Relaxed structures from a DFT study of randomly placed Pt vacancies in PtAl (P213); 6.2 per 100 lattice sites, or 12% of the Pt sites

They can include metastable forms, forms that only their symmetry keeps from distorting, and reference structures, such as a clean host or a free molecule. Many lattices were held, and may come from another functional. Learned potentials proposed many of the starting structures, and made any amorphous part.

A periodic cell (96 Al and 84 Pt atoms), relaxed in PBEsol with the lattice free:
180
Lattice="0.0143 -9.6699 -9.6642 0.0098 -9.6731 9.6674 -14.5388 0.018 0.0034" pbc="T T T"
Pt -4.18 -8.983 -8.969
Al -6.514 -8.873 -8.091
Pt -10.422 -11.324 -7.969
Al -11.371 -8.898 -8.001
Al -1.622 -8.851 -7.982
Pt -7.934 -10.406 -6.576
Al -13.823 -7.923 -6.551
Al -13.779 -12.8 -6.469
Al -8.907 -12.822 -6.498
Pt -12.858 -10.375 -6.492
Pt -3.175 -10.406 -6.545
Al -8.92 -8 -6.471
Al -4.075 -8.013 -6.51
Pt -11.361 -12.819 -5.57
Pt -6.504 -12.804 -5.614
Al -10.436 -10.402 -5.573
Al -5.565 -10.446 -5.648
Al -0.741 -10.43 -5.587
Pt -6.506 -7.996 -5.562
Pt -1.652 -7.976 -5.592
Al -10.431 -5.569 -5.575
Al -5.583 -5.594 -5.578
Pt -1.701 -12.772 -5.529
Pt -11.39 -7.984 -5.542
Pt -4.097 -13.755 -4.097
Pt -13.825 -13.733 -4.064
Pt -8.93 -13.742 -4.068
Al -7.998 -11.308 -4.075
Al -3.199 -11.307 -4.084
Pt -13.82 -8.987 -4.056
Pt -8.95 -8.919 -4.062
Pt -4.104 -8.902 -4.073
Al -12.853 -6.481 -4.08
Al -3.147 -6.504 -4.068
Pt -8.977 -4.087 -4.089
Pt -4.111 -4.112 -4.071
Al -12.875 -11.295 -3.979
Al -8.007 -6.464 -4.004
Al -11.363 -13.732 -3.152
Al -6.502 -13.734 -3.157
Al -1.618 -13.632 -3.155
Al -6.571 -4.117 -3.166
Al -1.636 -4.106 -3.175
Al -11.362 -4.048 -3.198
Pt -10.415 -16.167 -3.135
Pt -5.581 -16.217 -3.084
Pt -10.447 -11.34 -3.15
Pt -5.587 -11.315 -3.13
Al -11.425 -8.981 -3.103
Al -6.532 -8.887 -3.125
Al -1.624 -8.905 -3.14
Pt -10.386 -6.536 -3.104
Pt -5.628 -6.473 -3.089
Pt -0.708 -6.548 -3.116
Al -13.819 -17.609 -1.704
Pt -12.857 -15.238 -1.681
Pt -3.074 -15.224 -1.708
Al -13.784 -12.817 -1.694
Al -4.068 -12.827 -1.664
Pt -3.079 -10.365 -1.719
Al -13.722 -8.112 -1.68
Pt -12.846 -5.602 -1.655
Pt -3.104 -5.614 -1.66
Al -13.762 -3.172 -1.667
Al -8.848 -3.185 -1.658
Al -4.04 -17.657 -1.643
Al -8.852 -17.638 -1.601
Pt -7.971 -15.248 -1.642
Al -8.954 -12.818 -1.617
Pt -8.031 -10.4 -1.583
Al -4.03 -7.988 -1.617
Al -4.09 -3.18 -1.638
Al -8.961 -8.056 -1.54
Al -0.7 -15.3 -0.861
Pt -1.606 -12.765 -0.784
Al -10.486 -10.387 -0.813
Al -0.75 -10.4 -0.833
Al -10.415 -5.586 -0.761
Al -5.583 -5.609 -0.762
Al -10.435 -0.749 -0.753
Pt -11.358 -17.654 -0.739
Pt -1.655 -17.612 -0.701
Al -5.622 -15.31 -0.718
Al -10.432 -15.234 -0.738
Pt -6.512 -12.824 -0.716
Pt -11.432 -12.72 -0.696
Al -5.601 -10.406 -0.735
Pt -11.354 -8.046 -0.683
Pt -6.612 -7.947 -0.682
Al -0.764 -5.678 -0.729
Pt -11.36 -3.16 -0.731
Pt -1.663 -3.166 -0.743
Al -5.634 -0.771 -0.748
Pt -8.9 -18.594 0.737
Pt -13.807 -18.543 0.743
Al -7.952 -16.225 0.712
Pt -13.833 -13.812 0.735
Pt -4.053 -13.758 0.722
Al -3.14 -11.314 0.742
Pt -13.863 -8.953 0.662
Pt -4.066 -8.929 0.717
Al -3.102 -6.568 0.693
Al -8.02 -6.43 0.72
Pt -8.887 -4.073 0.673
Pt -4.184 -4.073 0.694
Al -8.028 -1.685 0.703
Al -12.902 -16.179 0.803
Al -3.161 -16.179 0.756
Pt -8.97 -13.733 0.785
Al -12.829 -11.278 0.77
Al -8.108 -11.312 0.789
Al -12.875 -6.51 0.764
Pt -13.793 -4.088 0.753
Al -3.252 -1.696 0.782
Al -12.872 -1.645 0.754
Al -11.33 -13.72 1.645
Al -6.529 -8.93 1.646
Al -1.682 -8.863 1.617
Al -1.677 -4.082 1.645
Al -6.503 -3.997 1.612
Pt -10.399 -16.192 1.685
Pt -5.568 -16.194 1.658
Al -6.495 -13.746 1.666
Al -1.613 -13.74 1.665
Pt -5.547 -11.341 1.685
Pt -0.724 -11.318 1.693
Al -11.361 -8.9 1.659
Pt -10.38 -6.544 1.669
Pt -5.559 -6.52 1.669
Pt -0.744 -6.533 1.662
Al -11.349 -4.076 1.667
Pt -0.751 -1.682 1.666
Pt -3.072 -15.258 3.116
Pt -12.797 -15.177 3.142
Al -8.917 -12.8 3.144
Pt -12.771 -10.411 3.131
Pt -8.073 -10.389 3.097
Pt -3.163 -5.54 3.129
Al -4.172 -3.105 3.074
Pt -7.983 -15.244 3.161
Al -4.049 -12.85 3.179
Al -13.666 -12.793 3.198
Pt -3.141 -10.391 3.178
Al -13.79 -7.986 3.186
Al -8.953 -8.034 3.183
Al -4.071 -7.993 3.173
Pt -12.862 -5.554 3.179
Pt -8.019 -5.576 3.163
Al -0.674 -15.301 4.013
Al -10.451 -10.5 4.048
Pt -6.493 -12.813 4.089
Pt -1.631 -12.839 4.101
Al -5.595 -10.412 4.08
Al -0.732 -10.407 4.088
Pt -11.368 -7.978 4.113
Pt -6.52 -7.99 4.081
Al -10.447 -5.577 4.098
Al -5.6 -5.568 4.063
Al -0.76 -5.562 4.09
Pt -1.674 -7.923 4.176
Al -12.77 -11.392 5.514
Pt -13.73 -13.761 5.555
Al -8.017 -11.348 5.6
Al -3.153 -11.345 5.602
Pt -13.801 -8.906 5.585
Pt -8.94 -8.928 5.614
Pt -4.095 -8.931 5.597
Al -12.943 -6.51 5.64
Al -8.014 -6.5 5.612
Al -3.175 -6.472 5.609
Pt -10.412 -11.356 6.495
Pt -0.704 -11.357 6.503
Al -11.354 -8.916 6.503
Al -6.504 -8.916 6.497
Al -1.606 -8.856 6.543
Pt -5.593 -11.419 6.567
Pt -12.847 -10.398 7.99
Pt -7.939 -10.39 8.022
Pt -3.153 -10.411 7.999
Al -0.747 -10.418 8.911

A periodic cell (96 Al and 84 Pt atoms), relaxed in PBEsol with the lattice free:
180
Lattice="4.8433 -9.6692 4.8377 14.5006 4.8219 0.0038 0.0002 4.8327 14.5085" pbc="T T T"
Al 11.392 3.087 0.697
Pt 5.607 0.738 0.755
Al 12.834 0.784 1.591
Pt 8.949 3.102 1.647
Pt 4.139 -1.705 1.732
Al 3.202 0.735 1.666
Al 7.939 0.743 1.731
Pt 13.764 3.156 1.654
Pt 1.656 -0.697 3.085
Pt 11.388 -0.716 3.131
Al 5.643 1.631 3.143
Al 15.289 1.576 3.106
Pt 11.318 4.103 3.135
Al 5.606 -3.191 3.172
Al 10.445 -3.152 3.167
Al 10.408 1.625 3.217
Al 4.038 -5.575 4.05
Al 13.758 -0.773 4.025
Al 8.943 -5.588 4.078
Pt 3.132 -3.174 4.076
Pt 7.972 -3.069 4.091
Pt 12.856 -3.089 4.1
Pt 17.599 -3.113 4.102
Al 4.072 -0.746 4.06
Al 8.95 -0.657 4.109
Pt 3.16 1.687 4.091
Pt 7.998 1.675 4.118
Pt 12.776 1.674 4.116
Al 8.926 4.063 4.088
Al 13.744 4.068 4.062
Al 11.439 -6.573 5.523
Al 11.293 -1.579 5.543
Pt 5.59 0.712 5.502
Pt 15.214 0.652 5.494
Al 6.497 -6.486 5.598
Pt 5.601 -4.07 5.578
Pt 10.454 -4.112 5.557
Pt 15.228 -4.093 5.556
Al 1.657 -1.677 5.573
Al 16.078 -1.688 5.605
Al 6.52 -1.624 5.588
Pt 0.727 0.729 5.593
Al 6.551 3.209 5.648
Al 11.34 3.201 5.66
Al 17.714 -4.113 6.449
Pt 4.149 -6.572 6.493
Pt 8.959 -6.504 6.502
Al 3.166 -4.102 6.461
Al 8.044 -4.069 6.498
Al 12.895 -4.026 6.511
Pt 4.104 -1.67 6.495
Pt 8.965 -1.613 6.498
Al 12.856 0.726 6.457
Al 3.176 0.753 6.493
Al 8.036 0.755 6.458
Pt 13.739 3.135 6.519
Al 12.764 5.506 6.54
Pt 8.987 3.129 6.572
Pt 4.167 3.152 6.559
Al 15.201 -3.128 7.921
Pt 11.428 -0.73 7.901
Al 10.448 1.615 7.945
Al 5.577 -8.028 8.013
Pt 6.523 -5.579 8.005
Pt 11.38 -5.585 7.959
Al 5.598 -3.174 8.011
Al 10.46 -3.167 7.99
Pt 1.685 -0.751 7.998
Pt 6.514 -0.753 8.017
Pt 16.154 -0.759 7.958
Al 5.612 1.644 7.996
Al 15.234 1.633 7.995
Al 0.74 1.653 8.011
Al 4.079 -5.599 8.907
Al 8.971 -5.592 8.928
Pt 3.152 -3.171 8.911
Pt 8.035 -3.163 8.934
Pt 17.631 -3.189 8.932
Pt 12.848 -3.148 8.918
Al 4.081 -0.765 8.934
Al 8.947 -0.756 8.906
Al 13.779 -0.821 8.87
Pt 3.162 1.679 8.937
Pt 7.955 1.718 8.934
Pt 12.781 1.71 8.93
Al 4.082 4.087 8.913
Al 8.862 4.087 8.869
Al 13.702 4.079 8.87
Pt 12.787 6.449 8.913
Pt 10.352 5.516 10.306
Al 6.505 -6.504 10.436
Pt 5.59 -4.088 10.424
Pt 15.236 -4.106 10.423
Al 6.512 -1.668 10.449
Al 11.364 -1.677 10.44
Al 16.151 -1.675 10.429
Pt 5.572 0.747 10.423
Pt 10.411 0.737 10.397
Pt 15.209 0.722 10.427
Al 16.161 3.144 10.442
Al 1.646 3.177 10.443
Al 6.505 3.2 10.438
Al 11.331 3.181 10.427
Pt 15.236 5.558 10.427
Pt 10.456 -4.113 10.49
Al 7.982 5.633 11.23
Al 12.829 -4.149 11.348
Al 12.85 0.723 11.347
Al 17.665 0.743 11.324
Al 8.005 0.754 11.339
Al 12.822 5.59 11.323
Al 8.037 -4.088 11.365
Pt 13.767 -1.761 11.442
Pt 4.084 -1.725 11.425
Pt 8.952 -1.671 11.364
Pt 18.573 -1.704 11.351
Al 3.173 0.757 11.36
Pt 4.093 3.174 11.37
Pt 8.936 3.17 11.358
Pt 13.745 3.158 11.361
Pt 13.735 7.941 11.439
Pt 6.499 -5.587 12.841
Al 15.284 -3.267 12.829
Pt 16.21 -0.681 12.849
Pt 11.38 4.146 12.837
Pt 6.556 4.168 12.848
Al 5.603 -3.167 12.876
Al 10.546 -3.191 12.878
Pt 11.381 -0.759 12.853
Pt 6.505 -0.73 12.856
Al 5.582 1.686 12.874
Al 10.425 1.656 12.854
Al 15.294 1.691 12.916
Pt 1.638 4.127 12.864
Pt 16.208 4.057 12.852
Al 10.492 6.507 12.885
Al 15.238 6.477 12.883
Pt 8.01 -3.165 13.783
Al 4.037 -0.807 13.814
Al 8.936 -0.768 13.775
Al 13.736 -0.811 13.807
Al 18.548 -0.784 13.779
Pt 3.134 1.682 13.816
Pt 8.002 1.675 13.778
Pt 12.819 1.696 13.83
Al 13.726 4.036 13.806
Al 4.072 4.084 13.789
Al 8.888 4.102 13.765
Al 13.745 8.956 13.829
Pt 5.496 -4.105 15.212
Pt 10.464 -4.126 15.17
Al 11.424 -1.741 15.213
Al 1.597 3.22 15.236
Pt 15.172 5.458 15.246
Pt 10.376 5.557 15.21
Al 6.492 -1.686 15.274
Al 16.165 -1.671 15.261
Pt 10.416 0.723 15.275
Pt 5.573 0.75 15.261
Pt 15.247 0.778 15.266
Al 16.228 3.127 15.26
Al 6.523 3.228 15.326
Al 11.327 3.17 15.28
Al 17.633 0.793 16.146
Al 8.007 -4.076 16.198
Pt 4.077 -1.691 16.187
Pt 8.968 -1.703 16.204
Pt 13.796 -1.741 16.225
Al 3.073 0.66 16.233
Al 8.004 0.767 16.192
Al 12.887 0.777 16.2
Pt 8.884 3.211 16.247
Al 15.2 1.65 17.648
Al 5.524 -3.216 17.741
Al 10.493 -3.15 17.73
Pt 6.526 -0.773 17.671
Pt 11.399 -0.774 17.653
Pt 16.209 -0.775 17.693
Al 13.722 -0.82 18.624
Pt 7.936 -3.17 18.666

A periodic cell (96 Al and 84 Pt atoms), relaxed in PBEsol with the lattice free:
180
Lattice="-0.0097 -9.6578 -9.6615 0.0085 -9.6767 9.6805 -14.5278 -4.8346 -0.009" pbc="T T T"
Pt -13.789 -13.743 -8.914
Al -3.202 -11.3 -8.925
Al -11.387 -13.722 -7.965
Pt -5.626 -11.333 -8.009
Al -1.683 -8.908 -8.026
Pt -0.764 -11.326 -7.944
Pt -7.944 -15.225 -6.544
Al -8.912 -12.806 -6.506
Al -4.113 -12.845 -6.519
Pt -3.13 -10.342 -6.504
Al -4.044 -7.991 -6.455
Pt -12.924 -15.188 -6.38
Al -13.751 -12.804 -6.423
Al -5.572 -15.288 -5.709
Al -10.516 -10.396 -5.667
Al -10.461 -15.234 -5.563
Pt -6.556 -12.766 -5.588
Al -5.636 -10.397 -5.64
Pt -6.591 -8.043 -5.626
Pt -11.43 -12.77 -5.523
Pt -1.719 -12.801 -5.511
Al -0.77 -10.414 -5.474
Pt -8.959 -8.968 -4.153
Pt -13.801 -18.554 -4.073
Al -8.007 -16.172 -4.059
Pt -8.936 -13.75 -4.108
Pt -4.148 -13.824 -4.103
Al -12.9 -11.309 -4.111
Al -8.019 -11.31 -4.087
Al -3.16 -11.301 -4.074
Pt -13.827 -8.928 -4.134
Pt -4.111 -8.91 -4.11
Al -3.107 -6.55 -4.123
Al -3.241 -16.194 -4.029
Al -12.952 -16.138 -4.013
Al -1.642 -8.886 -3.356
Al -11.358 -13.751 -3.177
Al -6.478 -13.758 -3.189
Pt -10.422 -11.335 -3.167
Pt -5.587 -11.31 -3.169
Al -11.385 -8.916 -3.191
Al -6.543 -8.903 -3.192
Pt -0.715 -6.573 -3.177
Pt -5.591 -6.506 -3.17
Al -11.341 -18.569 -3.139
Pt -10.414 -16.176 -3.143
Pt -0.751 -16.183 -3.137
Al -1.63 -13.692 -3.135
Al -1.632 -3.951 -3.125
Pt -7.997 -20.084 -1.664
Pt -12.829 -20.048 -1.652
Al -4.121 -17.665 -1.721
Al -13.821 -17.599 -1.714
Pt -7.933 -15.251 -1.716
Pt -3.185 -15.252 -1.693
Pt -12.85 -15.22 -1.722
Al -13.785 -12.881 -1.681
Al -8.925 -12.846 -1.652
Al -4.07 -12.837 -1.693
Pt -12.884 -10.397 -1.683
Pt -8.01 -10.397 -1.651
Pt -3.096 -10.399 -1.726
Al -8.938 -7.997 -1.652
Al -4.082 -7.99 -1.674
Al -13.855 -7.932 -1.721
Pt -3.14 -5.553 -1.698
Pt -7.958 -5.496 -1.669
Al -4.058 -3.108 -1.655
Al -8.939 -17.713 -1.604
Al -0.71 -10.457 -0.86
Pt -1.712 -17.721 -0.762
Al -5.557 -15.326 -0.808
Pt -6.487 -12.834 -0.754
Pt -1.668 -12.807 -0.754
Al -5.59 -10.418 -0.757
Pt -11.396 -7.981 -0.751
Pt -1.679 -8.002 -0.752
Al -10.447 -5.567 -0.755
Al -5.667 -20.182 -0.729
Pt -11.335 -17.665 -0.682
Pt -6.56 -17.671 -0.692
Al -10.407 -15.284 -0.724
Al -0.75 -15.267 -0.728
Pt -11.36 -12.846 -0.73
Al -10.455 -10.41 -0.749
Pt -6.522 -7.949 -0.691
Al -5.612 -5.585 -0.748
Al -0.766 -5.591 -0.738
Pt -1.709 -3.079 -0.744
Al -10.348 -20.019 -0.649
Al -8.004 -20.985 0.706
Pt -4.106 -18.627 0.673
Pt -4.077 -13.778 0.746
Al -3.175 -11.329 0.734
Pt -13.803 -8.907 0.742
Pt -4.135 -8.91 0.727
Pt -8.922 -4.081 0.716
Pt -4.184 -4.138 0.688
Al -12.829 -20.955 0.828
Pt -13.78 -18.627 0.765
Al -12.848 -16.182 0.772
Al -8.023 -16.197 0.773
Al -3.16 -16.195 0.752
Pt -13.784 -13.776 0.754
Pt -8.935 -13.761 0.762
Al -12.865 -11.331 0.752
Al -7.994 -11.342 0.774
Pt -8.936 -8.921 0.764
Al -12.879 -6.473 0.773
Al -8.016 -6.484 0.77
Al -3.236 -6.524 0.788
Al -1.675 -8.928 1.649
Al -6.538 -4.009 1.553
Pt -10.36 -21.011 1.716
Al -11.361 -18.674 1.684
Al -6.523 -18.639 1.694
Pt -10.365 -16.266 1.712
Pt -5.568 -16.209 1.694
Al -11.347 -13.767 1.687
Al -6.49 -13.751 1.653
Al -1.64 -13.779 1.69
Pt -5.579 -11.395 1.742
Pt -0.744 -11.357 1.677
Pt -10.432 -11.347 1.682
Al -11.356 -8.901 1.674
Al -6.46 -8.859 1.709
Pt -10.451 -6.473 1.698
Pt -0.741 -6.519 1.684
Al -1.686 -4.08 1.672
Pt -0.695 -16.243 1.789
Al -4.165 -7.952 3.117
Pt -3.176 -5.591 3.131
Al -13.741 -17.76 3.151
Al -8.913 -17.701 3.179
Pt -12.847 -15.264 3.18
Pt -3.142 -15.285 3.17
Pt -7.954 -15.17 3.177
Al -13.782 -12.846 3.195
Al -8.864 -12.799 3.237
Al -4.056 -12.84 3.185
Pt -12.84 -10.404 3.178
Pt -7.968 -10.424 3.164
Pt -3.184 -10.383 3.153
Al -13.789 -7.989 3.2
Al -8.909 -7.986 3.174
Pt -11.394 -17.705 4.085
Al -0.794 -15.359 4.127
Al -10.434 -15.255 4.107
Al -5.601 -15.277 4.085
Pt -11.366 -12.832 4.11
Al -5.646 -10.478 4.138
Al -0.774 -10.45 4.099
Al -10.417 -10.42 4.098
Pt -11.351 -7.979 4.11
Pt -1.704 -7.991 4.093
Pt -6.506 -7.948 4.134
Al -0.755 -5.585 4.106
Pt -1.66 -12.804 4.166
Pt -4.138 -13.787 5.527
Al -7.919 -11.38 5.548
Al -12.916 -16.209 5.638
Al -8.008 -16.161 5.596
Pt -13.865 -13.834 5.597
Pt -8.898 -13.741 5.586
Al -12.855 -11.342 5.613
Al -3.206 -11.325 5.585
Pt -8.899 -8.958 5.59
Pt -4.094 -8.944 5.586
Al -6.509 -13.698 6.414
Pt -10.4 -16.193 6.524
Al -11.362 -13.751 6.513
Pt -10.4 -11.343 6.531
Al -1.733 -8.947 6.533
Pt -5.537 -11.398 6.57
Al -6.429 -8.888 6.554
Pt -12.877 -15.251 7.987
Al -13.772 -12.84 8.014
Al -8.87 -12.796 8.064
Al -0.769 -10.445 8.845
Pt -11.362 -12.818 8.952
